Relaxed structures from a DFT study of these cases:
- an O vacancy with added 2 H near the interface of amorphous HfO2 on amorphous In3GaZn2O8
- an O vacancy near the interface of amorphous HfO2 on amorphous In3GaZn2O8

They can include metastable forms and reference structures, such as a clean host or a free molecule. Learned potentials proposed many of the starting structures, and made any amorphous part.

A periodic cell (Ga10H2Hf40In30O159Zn20, charge +2), relaxed in r2SCAN:
261
Lattice="11 0 0 0 11 0 0 0 26.6804" pbc="T T T"
O 4.384 5.745 0.314
In 1.813 9.037 0.324
Ga 0.841 4.074 0.721
O 3.674 8.299 0.738
H 4.802 0.255 0.829
O 10.48 5.376 0.902
In 9.691 1.824 0.974
Zn 4.983 1.877 1.13
O 0.406 7.719 1.148
O 6.977 9.783 1.323
Zn 6.88 7.374 1.412
O 7.014 5.3 1.451
O 8.829 7.409 1.597
In 9.793 9.318 1.827
O 0.572 2.598 1.885
O 0.821 10.149 1.92
O 1.963 5.022 1.95
In 3.739 6.481 2.111
In 4.928 9.562 2.08
Zn 7.265 0.439 2.279
In 1.823 0.954 2.332
O 9.254 0.268 2.445
In 8.887 5.261 2.355
Ga 0.774 6.398 2.432
O 3.541 2.162 2.502
O 6.423 2.257 2.5
Zn 5.973 4.104 2.516
O 9.144 3.167 2.763
O 5.425 7.607 2.785
O 3.189 10.399 3.065
O 2.175 7.314 3.236
Zn 3.04 3.83 3.339
O 4.626 5.015 3.478
O 5.849 10.761 3.627
O 10.528 5.882 3.668
In 1.619 9.181 3.8
Zn 4.331 0.909 3.911
O 10.351 9.039 3.924
Zn 7.757 2.43 3.997
In 10.972 3.433 4.015
O 0.695 1.269 4.247
O 7.911 5.619 4.248
In 9.961 0.073 4.551
In 5.79 6.6 4.696
In 9.257 7.352 4.716
O 1.841 3.965 4.802
O 7.315 8.118 4.847
O 8.059 0.708 4.958
In 6.677 9.947 5.39
O 3.494 1.356 5.525
O 7.032 3.097 5.681
O 9.771 3.643 5.657
O 3.85 6.915 5.682
O 1.881 9.234 5.83
Ga 8.073 4.649 5.883
In 1.552 1.188 6.272
In 2.616 5.272 6.255
O 6.326 5.519 6.376
O 4.772 9.706 6.369
O 10.713 0.04 6.52
O 9.897 7.96 6.576
Ga 3.406 8.447 6.603
Ga 4.259 0.404 6.942
Zn 5.489 3.581 6.899
In 7.635 1.45 6.992
Zn 0.341 9.157 7.024
O 7.526 10.37 7.231
O 5.573 1.566 7.42
O 8.832 5.332 7.447
O 3.823 4.236 7.524
O 1 5.562 7.464
In 10.58 3.996 7.69
O 2.721 0.292 7.909
O 0.862 2.284 7.933
Ga 9.14 7.069 7.963
O 9.1 2.338 8.092
Zn 6.363 6.063 8.194
O 2.887 8.077 8.331
In 10.314 0.575 8.574
O 6.34 4.077 8.797
O 7.529 7.569 8.75
O 0.505 9.764 8.88
Zn 1.46 6.723 8.992
In 7.034 9.686 9.114
O 10.417 7.032 9.294
Zn 5.428 1.321 9.449
Zn 2.12 1.962 9.385
In 2.637 9.812 9.544
In 4.318 4.459 9.588
O 4.979 10.386 9.585
O 7.301 1.204 9.69
O 9.064 10.034 9.739
In 8.022 3.369 9.762
O 10.051 4.256 9.805
O 5.278 6.422 9.829
O 3.988 2.441 9.889
O 2.643 5.65 10.236
Ga 10.513 8.802 10.276
O 10.446 1.212 10.52
O 1.338 8.017 10.725
O 2.316 0.47 10.751
Ga 9.802 5.919 10.79
In 7.007 7.07 11.02
In 3.75 7.22 11.064
O 1.657 2.975 11.197
O 8.004 5.265 11.16
O 6.646 9.099 11.177
In 8.542 0.575 11.252
O 9.166 7.668 11.339
In 10.61 3.044 11.594
O 3.544 9.169 11.599
Ga 5.151 10.135 11.563
O 8.499 2.697 11.767
Zn 0.768 0.389 11.858
In 3.564 1.929 11.942
O 4.06 4.087 12.072
In 2.032 4.805 12.115
O 10.806 9.7 12.087
O 5.441 0.899 12.219
O 10.871 5.253 12.186
O 5.371 6.783 12.529
In 1.339 8.352 12.801
Zn 8.055 4.223 12.892
O 8.068 10.707 13.036
In 9.125 8.806 13.109
O 10.813 1.519 13.151
Ga 4.989 5.117 13.241
O 2.568 6.598 13.219
O 2.606 1.001 13.575
O 5.203 9.865 13.675
O 6.397 4.1 13.772
O 10.703 7.519 13.895
O 1.228 3.939 13.962
O 7.71 7.692 14.05
Zn 5.86 8.055 13.977
Hf 6.362 0.426 14.199
Zn 3.378 10.37 14.331
O 9.193 4.612 14.405
Hf 10.975 5.602 14.38
Zn 9.767 0.729 14.658
Hf 1.177 2.044 14.682
O 2.23 8.777 14.698
O 4.317 5.293 14.984
O 5.186 1.932 15.068
Hf 3.141 6.975 15.332
O 8.079 0.415 15.388
O 0.469 10.955 15.373
Zn 8.282 6.711 15.545
O 10.418 2.435 15.657
Hf 5.814 3.892 15.736
O 4.888 7.983 15.665
O 1.486 5.918 15.847
O 2.453 2.393 16.229
O 5.854 10.775 16.177
O 9.99 5.957 16.265
O 3.105 10.729 16.29
O 7.474 2.791 16.351
Hf 9.233 3.867 16.404
O 6.952 5.44 16.361
Hf 1.351 9.736 16.626
Hf 4.331 1.218 16.821
O 7.629 7.945 17.033
Hf 5.808 8.946 17.187
Hf 7.779 0.905 17.297
O 4.671 3.411 17.332
O 2.521 7.827 17.307
O 10.798 8.291 17.367
O 0.12 4.109 17.593
Hf 0.63 6.422 17.649
O 9.478 10.662 17.649
Hf 1.993 3.316 17.912
O 9.23 2.058 18.234
O 8.593 4.626 18.213
O 5.934 1.276 18.301
Hf 7.042 6.014 18.323
Hf 9.031 8.788 18.319
O 5.287 7.375 18.4
O 4.485 9.895 18.534
O 7.226 10.027 18.516
O 1.283 10.645 18.462
O 3.351 1.89 18.666
O 2.185 5.185 18.72
O 0.872 2.111 19.121
Hf 10.472 0.54 19.201
Hf 3.562 8.132 19.267
Hf 5.223 2.995 19.394
Hf 10.011 3.664 19.395
O 5.971 4.813 19.369
O 10.653 5.867 19.493
O 8.323 7.162 19.46
O 1.448 7.702 19.714
Hf 2.5 0.629 20.036
O 9.968 9.45 20.033
Hf 5.937 10.732 20.029
O 6.781 2.388 20.507
Hf 1.509 5.774 20.62
O 4.5 1.028 20.714
O 9.78 1.915 20.69
O 3.614 6.639 20.675
O 2.741 9.664 20.704
O 8.711 4.461 20.756
O 5.171 9.074 20.926
O 0.638 0.156 20.971
O 0.49 3.985 20.973
O 4.25 3.681 21.102
Hf 9.284 6.329 21.095
Hf 0.718 9.05 21.163
O 7.386 10.714 21.374
O 2.286 1.89 21.679
O 0.09 6.966 21.881
Hf 0.298 2.151 21.969
Hf 7.458 3.432 21.975
O 8.021 7.614 22.035
Hf 4.386 5.465 22.158
O 6.395 5.157 22.358
O 2.26 5.614 22.521
Hf 3.962 9.06 22.516
Hf 4.126 2.147 22.572
Hf 8.284 9.521 22.569
O 1.998 8.531 22.798
O 10.295 9.395 22.835
O 8.82 5.406 23.061
O 4.225 10.993 23.087
O 6.145 2.274 23.288
O 8.82 2.628 23.337
O 4.906 7.329 23.254
O 0.474 0.77 23.646
O 4.005 4.011 23.59
O 0.338 3.382 23.681
Hf 7.205 6.596 23.74
Hf 1.36 6.856 23.794
O 7.319 8.677 24.162
O 8.605 10.895 24.272
O 3.094 1.772 24.493
Hf 9.608 4.293 24.547
Hf 7.506 1.731 24.734
Hf 10.542 10.277 24.67
O 3.805 9.156 24.815
O 10.942 5.917 24.915
Hf 1.088 2.146 25.042
O 5.735 5.689 24.954
O 2.833 6.322 25.032
Hf 4.085 0.094 25.098
O 6.057 0.194 25.253
O 0.619 8.52 25.261
O 7.982 3.526 25.53
O 8.418 6.239 25.454
Hf 3.897 4.335 25.556
Hf 4.552 7.36 25.568
Hf 7.387 9.796 25.979
O 10.566 3.155 26.145
O 0.144 0.61 26.179
O 2.155 3.571 26.199
Zn 6.711 4.696 26.345
Hf 10.031 7.083 26.338
O 9.37 9.186 26.286
O 5.238 3.094 26.369
O 6.252 8.092 26.363
H 1.53 0.294 26.452
O 2.518 0.052 26.593
O 8.085 0.954 26.625

A periodic cell (Ga10H2Hf40In30O159Zn20), relaxed in r2SCAN:
261
Lattice="11 0 0 0 11 0 0 0 26.6804" pbc="T T T"
O 5.245 3.256 0.022
O 4.321 5.777 0.281
In 1.758 9.235 0.265
H 4.551 0.541 0.492
Zn 5.95 1.462 0.616
Ga 0.781 4.09 0.727
O 3.586 8.355 0.68
O 10.42 5.4 0.872
In 9.572 1.819 0.975
O 0.392 7.761 1.111
O 6.667 10.088 1.188
O 6.982 5.227 1.382
Zn 6.819 7.252 1.381
H 3.635 2.5 1.522
O 8.76 7.409 1.59
In 9.835 9.276 1.833
O 0.455 2.643 1.903
O 0.802 10.178 1.911
Zn 5.668 3.935 2.025
O 1.891 5.066 1.971
In 3.672 6.514 2.065
In 4.83 9.523 2.091
In 8.823 5.256 2.344
O 9.205 0.209 2.405
In 1.663 0.998 2.406
O 3.336 2.345 2.434
Ga 0.735 6.477 2.436
O 6.136 2.054 2.603
Zn 7.292 0.172 2.718
O 8.997 3.152 2.726
O 5.403 7.577 2.739
O 3.179 10.544 2.972
O 2.163 7.362 3.246
O 4.61 4.971 3.326
Zn 2.927 4.009 3.459
Zn 4.528 1.092 3.701
O 10.515 5.841 3.652
O 5.767 10.542 3.758
Zn 7.594 2.479 3.915
O 10.376 9.013 3.933
In 1.678 9.245 3.87
In 10.865 3.492 4.009
O 7.894 5.601 4.24
O 0.602 1.36 4.26
In 9.957 0.041 4.594
In 5.771 6.479 4.623
In 9.251 7.348 4.73
O 8.004 0.663 4.874
O 7.268 8.011 4.927
O 1.782 3.845 4.96
O 3.532 1.363 5.322
In 6.658 9.821 5.522
O 7.006 3.077 5.651
O 9.731 3.698 5.705
O 3.869 6.839 5.746
Ga 8.035 4.648 5.877
O 1.931 9.09 5.918
In 1.575 1.488 6.203
In 2.588 5.247 6.342
O 6.266 5.441 6.363
O 10.785 0.118 6.543
O 4.769 9.671 6.504
O 9.873 8.039 6.586
Ga 3.455 8.361 6.694
Ga 4.232 0.436 6.766
In 7.645 1.454 6.91
Zn 5.458 3.556 6.89
Zn 0.346 9.22 7.014
O 7.595 10.39 7.271
O 5.569 1.529 7.378
O 8.745 5.405 7.458
O 0.949 5.617 7.495
O 3.772 4.135 7.569
In 10.504 4.057 7.72
O 2.723 0.455 7.794
O 0.838 2.395 7.958
Ga 9.092 7.154 7.954
O 9.048 2.337 8.112
Zn 6.453 6.032 8.16
O 3.001 8.087 8.507
In 10.335 0.605 8.572
O 6.345 4.032 8.793
O 7.487 7.634 8.755
O 0.556 9.77 8.91
Zn 1.353 6.704 9.05
In 7.045 9.761 9.163
O 10.338 7.054 9.302
Zn 5.398 1.311 9.378
Zn 2.103 2.112 9.396
In 2.672 10.025 9.41
In 4.36 4.446 9.607
O 4.896 10.399 9.631
O 7.257 1.127 9.755
In 8.001 3.332 9.791
O 10.007 4.276 9.829
O 5.332 6.387 9.767
O 9.103 10.043 9.774
O 4.001 2.444 9.92
O 2.676 5.649 10.197
Ga 10.528 8.801 10.303
O 10.446 1.258 10.519
In 3.733 7.406 10.609
O 2.295 0.553 10.732
Ga 9.76 5.943 10.813
O 1.24 7.856 10.777
In 6.973 7.095 11.044
O 1.649 3.039 11.2
O 7.965 5.282 11.183
O 6.572 9.117 11.174
In 8.575 0.579 11.284
O 9.124 7.688 11.369
In 10.608 3.08 11.63
O 3.442 9.163 11.615
Ga 5.073 10.142 11.601
Zn 0.763 0.398 11.847
O 8.489 2.704 11.797
In 3.556 1.96 11.961
O 4.046 4.1 12.09
In 2.042 4.882 12.083
O 10.838 9.701 12.096
O 10.856 5.272 12.191
O 5.407 0.901 12.264
O 5.252 6.833 12.471
In 1.388 8.356 12.802
Zn 8.084 4.262 12.916
In 9.138 8.805 13.139
O 8.063 10.69 13.05
O 10.793 1.509 13.152
Ga 4.987 5.169 13.211
O 2.26 6.493 13.459
O 2.586 0.992 13.569
O 5.17 9.855 13.673
O 6.402 4.161 13.761
O 1.214 3.914 13.942
O 10.695 7.577 13.948
O 7.673 7.689 14.035
Zn 5.811 8.032 13.951
Hf 6.351 0.412 14.198
O 9.25 4.66 14.403
Hf 0.076 5.66 14.387
Zn 3.364 10.377 14.353
Zn 9.765 0.721 14.675
Hf 1.166 2.052 14.673
O 2.244 8.778 14.735
O 4.332 5.315 14.973
O 5.212 1.948 15.063
O 8.069 0.426 15.398
Hf 3.122 6.955 15.38
O 0.46 10.944 15.379
Zn 8.313 6.715 15.514
O 10.413 2.423 15.667
Hf 5.828 3.912 15.719
O 4.884 7.977 15.672
O 1.531 5.835 15.958
O 2.464 2.395 16.205
O 5.829 10.766 16.161
O 7.497 2.819 16.343
O 6.975 5.454 16.35
O 10.031 5.989 16.268
O 3.1 10.748 16.307
Hf 9.264 3.898 16.388
Hf 1.351 9.743 16.634
Hf 4.337 1.235 16.809
O 7.643 7.95 17.024
Hf 5.814 8.941 17.179
Hf 7.793 0.935 17.303
O 4.668 3.428 17.313
O 2.523 7.826 17.337
O 10.811 8.305 17.377
O 0.124 4.102 17.595
O 9.491 10.679 17.645
Hf 0.632 6.432 17.69
Hf 2.005 3.324 17.887
O 8.623 4.637 18.197
O 5.937 1.291 18.282
O 9.23 2.059 18.255
Hf 7.082 6.018 18.311
Hf 9.036 8.809 18.31
O 5.304 7.383 18.407
O 4.499 9.891 18.538
O 7.232 10.042 18.505
O 1.296 10.652 18.474
O 3.357 1.898 18.654
O 2.195 5.161 18.752
O 0.889 2.123 19.103
Hf 10.486 0.545 19.214
O 5.98 4.823 19.333
Hf 3.567 8.132 19.277
Hf 5.222 3.012 19.387
Hf 10.047 3.649 19.404
O 10.676 5.841 19.508
O 8.364 7.17 19.451
O 1.445 7.689 19.725
Hf 2.509 0.647 20.046
O 9.985 9.465 20.014
Hf 5.934 10.733 20.022
O 6.803 2.422 20.471
Hf 1.523 5.751 20.639
O 4.516 1.046 20.697
O 9.82 1.91 20.686
O 8.712 4.473 20.707
O 3.614 6.633 20.664
O 2.744 9.666 20.7
O 5.184 9.092 20.946
O 0.653 0.156 20.991
O 0.469 3.971 21.039
O 4.251 3.695 21.092
Hf 9.31 6.318 21.102
Hf 0.717 9.053 21.172
O 7.402 10.727 21.356
O 2.291 1.903 21.687
Hf 7.502 3.446 21.939
O 0.102 6.957 21.889
O 8.032 7.591 22.021
Hf 0.302 2.111 22.059
Hf 4.399 5.482 22.169
O 6.415 5.154 22.326
O 2.27 5.601 22.526
Hf 3.946 9.088 22.53
Hf 4.124 2.175 22.584
Hf 8.255 9.502 22.556
O 1.985 8.531 22.802
O 10.253 9.394 22.798
O 8.858 5.364 23.047
O 4.147 0.034 23.06
O 6.195 2.277 23.22
O 8.957 2.545 23.191
O 4.866 7.311 23.223
O 4.081 4.045 23.607
O 0.563 0.672 23.718
Hf 7.221 6.564 23.715
O 0.467 3.235 23.786
Hf 1.354 6.847 23.799
O 7.224 8.653 24.116
O 8.581 10.845 24.262
O 3.225 1.904 24.526
Hf 9.764 4.178 24.463
Hf 7.574 1.677 24.567
Hf 10.524 10.233 24.698
O 3.855 9.153 24.756
O 5.739 5.711 24.938
O 10.925 5.885 24.881
O 2.821 6.272 25.015
Hf 4.024 0.126 25.11
O 6.071 0.2 25.124
O 0.545 8.463 25.239
Hf 1.142 1.88 25.281
O 7.987 3.541 25.273
O 8.368 6.312 25.44
Hf 4.522 7.354 25.528
Hf 3.878 4.293 25.59
Hf 7.298 9.747 25.937
O 2.258 0.14 26.153
O 10.732 0.597 26.192
O 10.565 3.142 26.156
Zn 6.877 4.768 26.216
O 2.164 3.501 26.3
Hf 10.008 7.074 26.316
O 9.266 9.157 26.275
O 6.21 8.084 26.398
O 7.823 1.207 26.607

A periodic cell (Ga10H2Hf40In30O159Zn20), relaxed in r2SCAN:
261
Lattice="11 0 0 0 11 0 0 0 26.6804" pbc="T T T"
O 7.893 0.996 0.043
H 3.248 0.964 0.14
O 5.162 3.304 0.064
O 4.303 5.857 0.334
In 1.705 9.2 0.288
Ga 0.845 4.099 0.721
O 3.562 8.43 0.709
Zn 4.512 1.7 0.892
In 9.627 1.87 0.976
O 10.518 5.43 0.951
H 5.185 0.083 1.099
O 0.371 7.83 1.163
O 7.429 9.684 1.437
O 6.96 5.353 1.459
Zn 6.908 7.49 1.495
O 8.852 7.364 1.619
In 9.629 9.416 1.804
O 1.957 5.079 1.949
O 0.774 10.288 1.879
O 0.524 2.697 1.956
Zn 5.723 3.963 2.036
In 3.683 6.556 2.134
Zn 7.176 0.495 2.166
In 4.813 9.598 2.158
In 8.825 5.283 2.358
Ga 0.717 6.444 2.384
O 9.238 0.413 2.506
In 1.757 1.052 2.463
O 3.464 2.244 2.524
O 6.205 2.186 2.693
O 9.053 3.216 2.779
O 5.375 7.674 2.799
O 3.119 10.481 3.113
O 2.109 7.347 3.256
Zn 3.022 3.933 3.35
O 4.655 5.028 3.358
O 10.526 5.888 3.677
O 5.848 10.707 3.653
Zn 4.559 1.171 3.821
In 1.553 9.23 3.753
O 10.307 9.108 3.899
Zn 7.642 2.453 3.983
In 10.925 3.535 3.998
O 0.643 1.361 4.304
O 7.929 5.643 4.289
In 9.918 0.146 4.552
In 5.802 6.522 4.629
In 9.258 7.385 4.685
O 1.828 3.963 4.837
O 7.298 8.088 4.869
O 8.015 0.73 5.006
O 3.53 1.368 5.441
In 6.677 9.925 5.389
O 7.043 3.112 5.736
O 9.783 3.692 5.692
O 3.852 6.885 5.667
O 1.865 9.202 5.8
Ga 8.076 4.663 5.902
In 1.575 1.281 6.24
In 2.607 5.279 6.265
O 6.303 5.52 6.381
O 4.771 9.681 6.393
O 10.729 0.071 6.519
O 9.896 7.966 6.568
Ga 3.394 8.431 6.559
Ga 4.253 0.404 6.848
Zn 5.484 3.589 6.895
In 7.628 1.445 7.004
Zn 0.339 9.187 6.993
O 7.514 10.358 7.248
O 5.556 1.552 7.414
O 3.807 4.218 7.532
O 8.799 5.34 7.496
O 1.002 5.571 7.493
In 10.57 4.015 7.702
O 2.733 0.334 7.865
O 0.866 2.311 7.94
Ga 9.135 7.087 7.956
O 9.093 2.337 8.115
Zn 6.365 6.076 8.185
O 2.89 8.084 8.313
In 10.335 0.588 8.563
O 6.331 4.082 8.814
O 7.526 7.579 8.767
O 0.516 9.769 8.874
Zn 1.463 6.746 8.997
In 7.027 9.694 9.123
O 10.404 7.044 9.298
Zn 5.402 1.305 9.413
Zn 2.135 1.977 9.372
In 2.661 9.838 9.494
In 4.32 4.466 9.584
O 4.954 10.379 9.614
O 7.276 1.193 9.705
O 9.069 10.036 9.746
In 8.015 3.369 9.766
O 10.05 4.26 9.82
O 5.279 6.433 9.83
O 3.993 2.449 9.902
O 2.651 5.652 10.244
Ga 10.521 8.809 10.271
O 10.447 1.216 10.518
O 2.318 0.473 10.731
O 1.331 8.001 10.724
Ga 9.802 5.926 10.794
In 7.009 7.075 11.016
In 3.751 7.231 11.06
In 8.544 0.573 11.249
O 1.658 2.977 11.203
O 8.004 5.269 11.174
O 6.639 9.104 11.185
O 9.162 7.672 11.351
In 10.61 3.046 11.598
O 3.526 9.17 11.62
Ga 5.139 10.136 11.582
Zn 0.775 0.394 11.849
O 8.496 2.697 11.77
In 3.566 1.931 11.943
O 4.059 4.086 12.092
In 2.034 4.808 12.12
O 10.817 9.702 12.087
O 5.435 0.899 12.241
O 10.872 5.257 12.192
O 5.373 6.786 12.535
In 1.354 8.356 12.796
Zn 8.058 4.223 12.903
O 8.081 10.711 13.044
O 10.815 1.519 13.15
In 9.137 8.808 13.117
O 2.566 6.593 13.228
Ga 4.986 5.122 13.256
O 2.6 0.995 13.566
O 5.207 9.86 13.676
O 6.4 4.111 13.787
O 10.714 7.524 13.895
O 1.226 3.936 13.967
Zn 5.866 8.051 13.989
O 7.719 7.704 14.072
Hf 6.364 0.426 14.214
Zn 3.38 10.37 14.331
O 9.205 4.605 14.411
Hf 10.983 5.608 14.39
Zn 9.769 0.727 14.658
Hf 1.177 2.04 14.69
O 2.237 8.777 14.693
O 4.317 5.298 14.997
O 5.195 1.932 15.081
Hf 3.139 6.985 15.347
O 8.081 0.429 15.399
O 0.467 10.947 15.367
Zn 8.285 6.722 15.573
O 10.425 2.428 15.664
O 4.893 7.985 15.675
Hf 5.818 3.897 15.757
O 1.489 5.92 15.856
O 2.457 2.395 16.226
O 5.853 10.762 16.17
O 9.995 5.963 16.265
O 3.101 10.734 16.279
O 7.484 2.803 16.358
Hf 9.249 3.871 16.42
O 6.943 5.453 16.377
Hf 1.35 9.739 16.643
Hf 4.335 1.207 16.835
O 7.639 7.949 17.053
Hf 5.813 8.947 17.204
Hf 7.793 0.917 17.314
O 4.668 3.41 17.341
O 2.514 7.837 17.3
O 10.797 8.296 17.372
O 0.129 4.117 17.594
Hf 0.641 6.431 17.674
O 9.482 10.671 17.665
Hf 2.003 3.319 17.915
O 9.235 2.072 18.24
O 8.606 4.64 18.212
O 5.944 1.277 18.292
Hf 7.052 6.015 18.349
Hf 9.039 8.796 18.348
O 5.291 7.375 18.406
O 4.488 9.914 18.512
O 7.233 10.035 18.53
O 1.29 10.667 18.452
O 3.353 1.883 18.661
O 2.191 5.185 18.727
O 0.876 2.128 19.115
Hf 10.485 0.55 19.222
Hf 3.573 8.148 19.3
Hf 5.228 2.977 19.416
Hf 10.028 3.674 19.419
O 5.979 4.797 19.371
O 10.653 5.875 19.495
O 8.32 7.171 19.49
O 1.453 7.703 19.714
O 10.002 9.46 20.024
Hf 2.509 0.635 20.058
Hf 5.952 10.73 20.057
O 6.798 2.351 20.499
Hf 1.518 5.779 20.639
O 4.511 1.036 20.699
O 9.798 1.924 20.698
O 8.694 4.464 20.746
O 3.615 6.65 20.689
O 2.731 9.663 20.702
O 5.152 9.054 20.86
O 0.65 0.156 20.98
O 0.469 4.009 20.999
O 4.263 3.674 21.114
Hf 9.291 6.324 21.131
Hf 0.717 9.055 21.203
O 7.369 10.661 21.431
O 2.286 1.913 21.661
O 0.1 6.957 21.888
Hf 0.304 2.147 22.032
Hf 7.48 3.395 21.983
O 8.07 7.639 22.082
Hf 4.399 5.458 22.188
O 6.418 5.107 22.381
O 2.273 5.569 22.518
Hf 3.972 8.996 22.504
Hf 4.125 2.159 22.601
Hf 8.297 9.551 22.699
O 2.009 8.48 22.796
O 10.306 9.419 22.867
O 4.162 10.975 23.01
O 8.852 5.39 23.07
O 4.992 7.27 23.151
O 6.152 2.238 23.278
O 8.83 2.592 23.317
O 0.368 0.808 23.632
O 4.096 4.031 23.652
Hf 7.22 6.588 23.718
O 0.384 3.314 23.757
Hf 1.342 6.803 23.827
O 7.29 8.65 24.239
O 3.084 1.816 24.412
O 8.571 10.902 24.351
Hf 9.668 4.205 24.53
Hf 7.476 1.674 24.75
O 3.946 9.065 24.659
Hf 10.72 10.234 24.766
O 10.941 5.825 24.93
Hf 3.884 0.029 25.002
O 5.763 5.768 25.017
O 2.872 6.304 24.996
Hf 1.081 1.964 25.172
O 0.534 8.302 25.23
O 5.926 0.205 25.303
O 1.859 10.632 25.426
O 7.971 3.495 25.5
O 8.397 6.259 25.469
Hf 3.872 4.396 25.619
Hf 4.573 7.396 25.609
Hf 7.373 9.849 26.035
O 10.779 0.708 26.225
O 10.571 3.213 26.193
O 2.154 3.547 26.205
O 9.387 9.172 26.238
Zn 6.933 4.886 26.301
Hf 10.049 7.089 26.336
O 6.144 8.26 26.518
